Relaxed point defects in ThSnSe3 (Pnma)

Each is one defect in a periodic cell, named by the atoms that it adds and removes. Nearby atoms may have rearranged, and its site needn't be the most stable one. Unless it was free, the lattice is the bulk crystal's, which may come from another functional.

In in place of one Sn atom (InSe36Sn11Th12, charge +1), relaxed in r2SCAN+rVV10:
60
Lattice="0 0 11.3162 11.3958 0 0 0 13.0904 0" pbc="T T T"
Sn 1.905 3.297 0.486
Sn 1.907 7.687 0.516
Sn 1.906 12.04 0.512
Se 6.95 3.293 0.675
Se 6.898 7.667 0.699
Se 6.92 12.004 0.795
Se 10.793 3.291 1.607
Se 10.787 7.694 1.639
Se 10.789 12.015 1.638
Th 5.563 1.151 2.025
Th 5.56 5.455 1.991
Th 5.549 9.821 2.074
Se 2.535 5.485 2.244
Se 2.537 1.121 2.251
Se 2.547 9.867 2.29
Se 8.231 5.483 3.348
Se 8.234 1.127 3.371
Se 8.193 9.851 3.414
Th 11.269 1.112 3.613
Th 11.269 5.481 3.604
Th 11.285 9.862 3.649
Se 5.066 3.295 4.036
Se 5.084 7.616 4.031
Se 5.015 12.222 4.198
Se 1.222 3.288 4.911
Se 1.241 7.66 4.948
Se 1.275 12.063 4.988
Sn 7.618 3.339 5.103
Sn 7.613 7.653 5.141
Sn 7.637 12.085 5.187
Sn 3.799 5.349 6.064
Sn 3.78 9.684 6.184
Se 10.112 1.102 6.335
Se 10.125 5.465 6.325
In 4.047 0.727 6.416
Se 10.123 9.847 6.352
Se 6.47 1.022 7.337
Se 6.269 5.431 7.272
Se 6.295 9.812 7.316
Th 0.095 3.27 7.628
Se 3.208 2.984 7.665
Th 0.095 7.644 7.661
Th 0.068 12.023 7.69
Se 3.136 7.594 7.913
Se 3.146 11.905 7.974
Se 8.847 3.284 9.029
Se 8.836 7.627 9.036
Se 8.846 11.995 9.095
Th 5.84 3.253 9.273
Th 5.788 7.616 9.267
Th 5.868 11.944 9.38
Se 0.622 5.43 9.617
Se 0.584 1.116 9.659
Se 0.584 9.818 9.659
Se 4.471 1.076 10.593
Se 4.418 5.407 10.559
Se 4.443 9.799 10.648
Sn 9.491 1.126 10.826
Sn 9.505 5.453 10.768
Sn 9.489 9.774 10.819
